Relaxed point defects in TiPtGe (Pnma)

Each is one defect in a periodic cell, named by the atoms that it adds and removes. Nearby atoms may have rearranged, and its site needn't be the most stable one. Unless it was free, the lattice is the bulk crystal's, which may come from another functional.

One interstitial O atom (Ge8OPt8Ti8), relaxed in r2SCAN with the lattice free:
25
Lattice="13.1331 0 -0.0384 19.6996 3.8607 -0.0576 19.6731 0 7.4893" pbc="T T T"
Pt 21.83 2.929 0.389
O 26.033 2.929 0.427
Pt 28.759 2.929 0.438
Ge 18.16 2.929 0.813
Ge 24.222 2.929 1.033
Ti 19.901 0.888 1.2
Ti 13.334 1.109 1.22
Ti 23.15 0.913 2.374
Ti 16.584 1.084 2.393
Ge 34.478 2.929 2.734
Ge 27.896 2.929 2.786
Pt 31.863 2.929 3.125
Pt 25.22 2.929 3.296
Pt 20.614 1.005 4.146
Pt 27.181 0.992 4.126
Ge 18.012 1.039 4.643
Ge 24.579 0.958 4.624
Ti 29.316 2.929 5.03
Ti 35.879 2.929 5.01
Ti 32.653 2.929 6.034
Ti 39.186 2.929 6.028
Ge 27.916 0.974 6.471
Ge 34.482 1.023 6.452
Pt 23.918 0.989 6.976
Pt 30.485 1.008 6.957
